Relaxed structures: P63mc AlN(11-20) on Pnma Ca2SiO4(010)

2 cells of AlN(11-20) on 1 of Ca2SiO4(010), with [0001] along [001]; the film is strained by +4.0% and +2.0% in the plane and −1.4% along its normal. The learned potential PET-MAD placed the film on the substrate, for up to three pairs of terminations. DFT then relaxed up to 6 Å on each side of the interface, with the rest of the substrate held and the rest of the film rigid, and the same atoms of each slab alone.

The interface (48 Al, 24 Ca, 48 N, 48 O and 12 Si atoms), relaxed in r2SCAN+rVV10:
180
Lattice="5.0723 0 0 0 11.1736 0 0 0 51.2" pbc="T T F"
O 3.615 1.5 6.693
Ca 4.864 10.66 6.672
O 4.601 8.242 7.166
O 4.279 5.368 7.819
O 1.182 0.945 7.939
Si 2.817 1.035 8.026
Ca 4.944 3.193 8.053
Si 4.879 6.88 8.113
O 1.393 6.76 8.316
O 3.411 10.685 8.271
Ca 2.585 8.597 8.445
O 3.419 1.922 9.281
O 4.052 7.295 9.521
Ca 2.632 5.454 9.565
Ca 5.036 0.123 9.833
O 0.966 3.671 10.095
O 1.412 9.444 10.171
Si 0.379 4.486 11.407
O 3.826 4.514 11.425
O 1.086 5.967 11.381
Ca 5.062 7.978 11.443
O 3.771 10.173 11.428
O 1.507 0.483 11.478
Ca 2.578 2.485 11.47
Si 2.149 10.131 11.461
O 1.028 3.767 12.748
O 1.508 9.353 12.748
Ca 0 0 13.12
Ca 2.536 5.587 13.12
O 3.564 1.82 13.493
O 4.044 7.407 13.493
O 1.276 1.039 14.807
Si 2.902 1.081 14.807
Ca 0.053 3.136 14.807
O 4.046 5.149 14.807
O 1.26 6.626 14.807
Si 4.707 6.668 14.807
Ca 2.483 8.723 14.807
O 3.563 10.736 14.807
O 3.564 1.82 16.121
O 4.044 7.407 16.121
Ca 0 0 16.493
Ca 2.536 5.587 16.493
O 1.028 3.767 16.865
O 1.508 9.353 16.865
O 1.51 0.437 18.179
Ca 2.59 2.45 18.179
Si 0.366 4.506 18.179
O 3.812 4.548 18.179
O 1.026 6.024 18.179
Ca 5.019 8.037 18.179
Si 2.17 10.092 18.179
O 3.796 10.135 18.179
O 1.028 3.767 19.493
O 1.508 9.353 19.493
Ca 0 0 19.866
Ca 2.536 5.587 19.866
O 3.564 1.82 20.238
O 4.044 7.407 20.238
Si 2.899 1.079 21.546
Ca 0.052 3.115 21.508
O 4.041 5.13 21.535
Si 4.698 6.651 21.538
O 1.276 1.05 21.555
O 1.251 6.608 21.552
Ca 2.481 8.754 21.573
O 3.572 10.75 21.564
O 3.574 1.87 22.828
O 4.019 7.356 22.858
Ca 2.528 5.592 23.204
Ca 5.035 0.039 23.36
O 1.029 3.728 23.606
O 1.396 9.347 23.557
O 3.749 9.963 24.748
O 1.653 0.435 24.839
Ca 2.576 2.4 24.764
Ca 5 8.112 24.822
Si 0.368 4.487 24.89
O 3.825 4.556 24.905
O 1.049 5.976 24.937
Si 2.154 10.066 24.856
O 1.5 9.21 26.113
O 1.048 3.712 26.208
Ca 2.533 5.396 26.606
Al 1.777 8.583 27.737
Al 1.499 2.901 27.808
N 3.366 3.006 27.777
N 3.611 8.507 27.841
N 0.849 1.228 27.904
N 1.108 6.796 27.897
Al 4.152 1.359 28.012
Al 4.455 7.026 28.256
Al 4.175 9.577 29.242
Al 1.557 0.212 29.26
N 3.484 0.197 29.303
Al 4.118 3.93 29.263
N 0.972 3.998 29.296
N 3.552 5.77 29.306
N 1.028 9.55 29.264
Al 1.615 5.806 29.39
Al 1.587 2.985 30.824
N 3.524 2.983 30.831
Al 1.619 8.615 30.818
N 3.554 8.578 30.839
Al 4.131 1.144 30.862
N 0.983 1.157 30.864
N 0.991 6.766 30.892
Al 4.136 6.75 30.929
Al 1.598 0.201 32.375
N 3.526 0.184 32.381
Al 4.137 3.924 32.368
N 0.992 3.953 32.37
Al 1.594 5.778 32.4
N 3.52 5.758 32.391
N 1 9.543 32.372
Al 4.145 9.532 32.373
Al 4.136 1.147 33.909
N 0.993 1.159 33.909
Al 1.601 2.992 33.909
N 3.53 2.98 33.909
N 0.993 6.746 33.909
Al 4.136 6.734 33.909
Al 1.601 8.579 33.909
N 3.53 8.566 33.909
Al 1.601 0.199 35.439
N 3.53 0.186 35.439
Al 4.136 3.94 35.438
N 0.993 3.953 35.438
Al 1.601 5.786 35.439
N 3.53 5.773 35.439
N 0.993 9.54 35.438
Al 4.136 9.527 35.438
Al 4.136 1.147 36.968
N 0.993 1.159 36.968
Al 1.601 2.992 36.968
N 3.53 2.98 36.969
N 0.993 6.746 36.968
Al 4.136 6.734 36.968
Al 1.601 8.579 36.968
N 3.53 8.566 36.969
Al 1.601 0.199 38.498
N 3.53 0.186 38.499
Al 4.136 3.94 38.498
N 0.993 3.953 38.498
Al 1.601 5.786 38.498
N 3.53 5.773 38.499
N 0.993 9.54 38.498
Al 4.136 9.527 38.498
Al 4.137 1.147 40.025
N 0.991 1.163 40.026
Al 1.601 2.992 40.025
N 3.528 2.976 40.026
N 0.991 6.75 40.026
Al 4.137 6.734 40.025
Al 1.601 8.579 40.025
N 3.528 8.563 40.026
Al 1.598 0.196 41.533
Al 4.133 3.942 41.534
Al 1.598 5.783 41.533
Al 4.133 9.529 41.534
N 3.531 0.194 41.553
N 0.993 3.945 41.552
N 3.531 5.781 41.553
N 0.993 9.531 41.552
N 0.977 1.164 43.102
Al 4.122 1.159 43.135
Al 1.585 2.98 43.136
N 3.512 2.975 43.104
Al 4.122 6.746 43.135
N 0.977 6.751 43.102
Al 1.585 8.567 43.136
N 3.512 8.561 43.104
Al 1.693 0.012 44.387
Al 4.228 4.127 44.39
Al 1.693 5.599 44.387
Al 4.228 9.714 44.39
N 0.925 3.983 44.549
N 0.925 9.57 44.549
N 3.463 0.158 44.55
N 3.463 5.745 44.55

The strained slab of P63mc AlN(11-20) alone (48 Al and 48 N atoms), relaxed in r2SCAN+rVV10:
96
Lattice="5.0723 0 0 0 11.1736 0 0 0 30.24" pbc="T T F"
N 0.936 1.186 6.765
N 3.473 2.947 6.765
N 0.936 6.773 6.765
N 3.473 8.533 6.765
Al 4.235 1.325 6.926
Al 1.699 2.807 6.926
Al 4.235 6.912 6.926
Al 1.699 8.394 6.926
Al 1.592 0.185 8.183
N 3.519 0.178 8.22
Al 4.128 3.948 8.183
N 0.983 3.954 8.22
Al 1.591 5.772 8.183
N 3.519 5.765 8.22
N 0.983 9.541 8.22
Al 4.128 9.534 8.183
N 0.998 1.15 9.769
Al 4.139 1.145 9.783
Al 1.603 2.987 9.783
N 3.535 2.983 9.769
N 0.999 6.736 9.769
Al 4.139 6.732 9.783
Al 1.603 8.574 9.783
N 3.535 8.569 9.769
Al 1.604 0.196 11.293
N 3.531 0.179 11.298
Al 4.14 3.937 11.293
N 0.996 3.953 11.298
Al 1.604 5.783 11.293
N 3.531 5.766 11.298
N 0.996 9.54 11.298
Al 4.14 9.523 11.293
Al 4.14 1.143 12.825
N 0.997 1.156 12.825
Al 1.605 2.989 12.825
N 3.534 2.976 12.826
N 0.997 6.743 12.825
Al 4.14 6.73 12.825
Al 1.605 8.576 12.825
N 3.534 8.563 12.826
Al 1.605 0.196 14.355
N 3.534 0.183 14.356
N 0.997 3.95 14.355
Al 4.14 3.937 14.355
Al 1.605 5.782 14.355
N 3.534 5.77 14.356
N 0.997 9.536 14.355
Al 4.14 9.524 14.355
Al 4.14 1.143 15.885
N 0.997 1.156 15.885
Al 1.605 2.989 15.885
N 3.534 2.976 15.886
N 0.997 6.743 15.885
Al 4.14 6.73 15.885
Al 1.605 8.576 15.885
N 3.534 8.563 15.886
Al 1.605 0.196 17.415
N 3.534 0.183 17.415
N 0.997 3.95 17.415
Al 4.14 3.937 17.415
Al 1.605 5.782 17.415
N 3.534 5.77 17.415
N 0.997 9.536 17.415
Al 4.14 9.524 17.415
Al 4.141 1.144 18.941
N 0.996 1.159 18.942
Al 1.605 2.988 18.941
N 3.532 2.973 18.943
N 0.996 6.746 18.942
Al 4.141 6.731 18.941
Al 1.605 8.575 18.941
N 3.532 8.56 18.943
Al 1.603 0.193 20.45
Al 1.603 5.78 20.45
N 3.535 0.191 20.469
N 0.998 3.941 20.469
Al 4.138 3.939 20.451
N 3.535 5.778 20.469
N 0.998 9.528 20.469
Al 4.138 9.526 20.451
N 0.981 1.161 22.018
N 3.516 2.971 22.02
N 0.981 6.748 22.018
N 3.516 8.558 22.02
Al 4.126 1.156 22.052
Al 1.589 2.977 22.053
Al 4.126 6.742 22.052
Al 1.589 8.564 22.053
Al 1.698 0.009 23.304
Al 4.232 4.124 23.307
Al 1.698 5.596 23.304
Al 4.232 9.71 23.307
N 3.467 0.155 23.467
N 0.929 3.98 23.466
N 3.467 5.742 23.467
N 0.929 9.567 23.466
